Relaxed crystal structures

Sb3S4 (P4/mmm), relaxed in r2SCAN+rVV10:
{"group": "P4/mmm", "cell": {"a": 3.797, "c": 11.486}, "sites": [["Sb", "1a", 0, 0, 0], ["Sb", "2h", 0.5, 0.5, 0.3432], ["S", "2g", 0, 0, 0.3397], ["S", "2h", 0.5, 0.5, 0.1238]]}

Sb3S4 (C2/m), relaxed in r2SCAN+rVV10:
{"group": "C2/m", "cell": {"a": 12.163, "b": 3.769, "c": 16.426, "beta": 87.63}, "sites": [["Sb", "4i", 0.1314, 0, 0.2941], ["Sb", "4i", 0.3579, 0.5, 0.4273], ["Sb", "4i", 0.1076, 0, 0.0363], ["S", "4i", 0.1453, 0.5, 0.1931], ["S", "4i", 0.3348, 0, 0.3127], ["S", "4i", 0.1517, 0.5, 0.4478], ["S", "4i", 0.1495, 0.5, 0.9392]]}

Sb3S4 (P21/m), relaxed in r2SCAN+rVV10:
{"group": "P2_1/m", "cell": {"a": 5.881, "b": 3.868, "c": 31.748, "beta": 93.59}, "sites": [["Sb", "2e", -0.012, 0.25, 0.1191], ["Sb", "2e", 0.2726, 0.75, 0.0235], ["Sb", "2e", 0.8708, 0.25, 0.4755], ["Sb", "2e", 0.0908, 0.75, 0.3705], ["Sb", "2e", 0.8339, 0.75, 0.2296], ["Sb", "2e", 0.553, 0.25, 0.327], ["S", "2e", 0.1648, 0.75, 0.1613], ["S", "2e", 0.3601, 0.25, 0.0791], ["S", "2e", 0.8745, 0.75, 0.0398], ["S", "2e", 0.191, 0.25, 0.4279], ["S", "2e", 0.6994, 0.75, 0.3884], ["S", "2e", 0.6575, 0.25, 0.1874], ["S", "2e", 0.4678, 0.75, 0.2708], ["S", "2e", 0.9525, 0.25, 0.3093]]}

Sb3S4 (C2/m), relaxed in r2SCAN+rVV10:
{"group": "C2/m", "cell": {"a": 80.982, "b": 3.869, "c": 11.319, "beta": 92.51}, "sites": [["Sb", "4i", 0.2541, 0, 0.6757], ["Sb", "4i", 0.2708, 0.5, 0.9715], ["Sb", "4i", 0.3245, 0, 0.8489], ["Sb", "4i", 0.3411, 0.5, 0.5637], ["Sb", "4i", 0.3163, 0.5, 0.1953], ["Sb", "4i", 0.2996, 0, 0.4806], ["Sb", "4i", 0.3949, 0, 0.7233], ["Sb", "4i", 0.4119, 0.5, 0.0158], ["Sb", "4i", 0.3865, 0.5, 0.3683], ["Sb", "4i", 0.3702, 0, 0.0721], ["Sb", "4i", 0.468, 0, 0.9073], ["Sb", "4i", 0.4809, 0.5, 0.6011], ["Sb", "4i", 0.4558, 0.5, 0.2512], ["Sb", "4i", 0.4393, 0, 0.5275], ["Sb", "4i", 0.4847, 0.5, 0.0526], ["S", "4i", 0.2673, 0.5, 0.5687], ["S", "4i", 0.2788, 0, 0.8192], ["S", "4i", 0.2428, 0.5, 0.877], ["S", "4i", 0.3378, 0.5, 0.9642], ["S", "4i", 0.3492, 0, 0.7209], ["S", "4i", 0.3132, 0.5, 0.6407], ["S", "4i", 0.303, 0, 0.0798], ["S", "4i", 0.2916, 0.5, 0.3233], ["S", "4i", 0.3276, 0, 0.4036], ["S", "4i", 0.408, 0.5, 0.6138], ["S", "4i", 0.4198, 0, 0.8634], ["S", "4i", 0.3839, 0.5, 0.9205], ["S", "4i", 0.3732, 0, 0.4751], ["S", "4i", 0.3619, 0.5, 0.2233], ["S", "4i", 0.3981, 0, 0.1673], ["S", "4i", 0.4902, 0, 0.7498], ["S", "4i", 0.4532, 0.5, 0.6757], ["S", "4i", 0.4448, 0, 0.1196], ["S", "4i", 0.4305, 0.5, 0.3665], ["S", "4i", 0.467, 0, 0.4391]]}

Sb3S4 (P-3m1), relaxed in r2SCAN+rVV10:
{"group": "P-3m1", "cell": {"a": 3.907, "c": 78.824}, "sites": [["Sb", "2d", "1/3", "2/3", 0.0108], ["S", "2c", 0, 0, 0.0485], ["Sb", "2d", "2/3", "1/3", 0.0668], ["S", "2d", "1/3", "2/3", 0.0894], ["Sb", "2c", 0, 0, 0.1123], ["S", "2d", "2/3", "1/3", 0.1302], ["S", "2d", "1/3", "2/3", 0.1658], ["Sb", "2c", 0, 0, 0.1838], ["S", "2d", "2/3", "1/3", 0.2067], ["Sb", "2d", "1/3", "2/3", 0.2296], ["S", "2c", 0, 0, 0.2476], ["S", "2d", "2/3", "1/3", 0.2831], ["Sb", "2d", "1/3", "2/3", 0.3011], ["S", "2c", 0, 0, 0.324], ["Sb", "2d", "2/3", "1/3", 0.3469], ["S", "2d", "1/3", "2/3", 0.3649], ["S", "2c", 0, 0, 0.4004], ["Sb", "2d", "2/3", "1/3", 0.4185], ["S", "2d", "1/3", "2/3", 0.4413], ["Sb", "2c", 0, 0, 0.4642], ["S", "2d", "2/3", "1/3", 0.4822]]}

Sb3S4 (Pnma), relaxed in r2SCAN+rVV10:
{"group": "Pnma", "cell": {"a": 11.357, "b": 3.89, "c": 32.535}, "sites": [["Sb", "4c", 0.4656, 0.25, 0.3879], ["Sb", "4c", 0.6415, 0.75, 0.4802], ["Sb", "4c", 0.4502, 0.25, 0.0271], ["Sb", "4c", 0.5924, 0.75, 0.1314], ["Sb", "4c", 0.4326, 0.75, 0.2697], ["Sb", "4c", 0.3132, 0.25, 0.1652], ["S", "4c", 0.5604, 0.75, 0.3504], ["S", "4c", 0.6609, 0.25, 0.4258], ["S", "4c", 0.4304, 0.75, 0.4621], ["S", "4c", 0.629, 0.25, 0.0712], ["S", "4c", 0.3894, 0.75, 0.1102], ["S", "4c", 0.3318, 0.25, 0.3061], ["S", "4c", 0.2653, 0.75, 0.2203], ["S", "4c", 0.522, 0.25, 0.188]]}

Sb3S4 (P21/m), relaxed in r2SCAN+rVV10:
{"group": "P2_1/m", "cell": {"a": 5.79, "b": 3.671, "c": 17.137, "beta": 92.43}, "sites": [["Sb", "2e", 0.0826, 0.25, 0.4319], ["Sb", "2e", 0.2558, 0.25, 0.1462], ["Sb", "2e", 0.2627, 0.25, 0.7326], ["S", "2e", 0.6799, 0.25, 0.387], ["S", "2e", 0.7443, 0.25, 0.9496], ["S", "2e", 0.8256, 0.25, 0.158], ["S", "2e", 0.8509, 0.25, 0.6917]]}

Sb3S4 (Pnma), relaxed in r2SCAN+rVV10:
{"group": "Pnma", "cell": {"a": 34.572, "b": 3.829, "c": 11.168}, "sites": [["Sb", "4c", 0.5119, 0.25, 0.1945], ["Sb", "4c", 0.5282, 0.25, 0.5362], ["Sb", "4c", 0.6758, 0.25, 0.3461], ["Sb", "4c", 0.7158, 0.75, 0.0529], ["Sb", "4c", 0.6583, 0.75, 0.6868], ["Sb", "4c", 0.6183, 0.25, 0.9789], ["S", "4c", 0.54, 0.75, 0.0763], ["S", "4c", 0.5634, 0.25, 0.3452], ["S", "4c", 0.7086, 0.75, 0.4558], ["S", "4c", 0.7345, 0.25, 0.209], ["S", "4c", 0.6501, 0.75, 0.1387], ["S", "4c", 0.627, 0.25, 0.5738], ["S", "4c", 0.5993, 0.75, 0.823], ["S", "4c", 0.6836, 0.25, 0.8936]]}

Sb3S4 (P21/c), relaxed in r2SCAN+rVV10:
{"group": "P2_1/c", "cell": {"a": 7.812, "b": 11.542, "c": 16.509, "beta": 103.96}, "sites": [["Sb", "4e", 0.0422, 0.1846, 0.2068], ["Sb", "4e", 0.1712, 0.5945, 0.5882], ["Sb", "4e", 0.1758, 0.5093, 0.1013], ["Sb", "4e", 0.3191, 0.0218, 0.3958], ["Sb", "4e", 0.3419, 0.0887, 0.9257], ["Sb", "4e", 0.428, 0.1771, 0.2083], ["S", "4e", 0.009, 0.0252, 0.8052], ["S", "4e", 0.0671, 0.182, 0.3587], ["S", "4e", 0.1023, 0.6204, 0.9712], ["S", "4e", 0.1547, 0.1099, 0.0383], ["S", "4e", 0.3655, 0.6194, 0.461], ["S", "4e", 0.3861, 0.1152, 0.5346], ["S", "4e", 0.4559, 0.6754, 0.1369], ["S", "4e", 0.459, 0.5346, 0.7005]]}

Sb3S4 (Pnma), no spin, relaxed in r2SCAN+rVV10:
{"group": "Pnma", "cell": {"a": 11.63, "b": 3.784, "c": 15.997}, "sites": [["Sb", "4c", 0.1865, 0.75, 0.2089], ["Sb", "4c", 0.5876, 0.75, 0.5831], ["Sb", "4c", 0.5183, 0.25, 0.1039], ["S", "4c", 0.0241, 0.25, 0.7992], ["S", "4c", 0.184, 0.75, 0.3629], ["S", "4c", 0.6162, 0.25, 0.9667], ["S", "4c", 0.1163, 0.25, 0.0377]]}
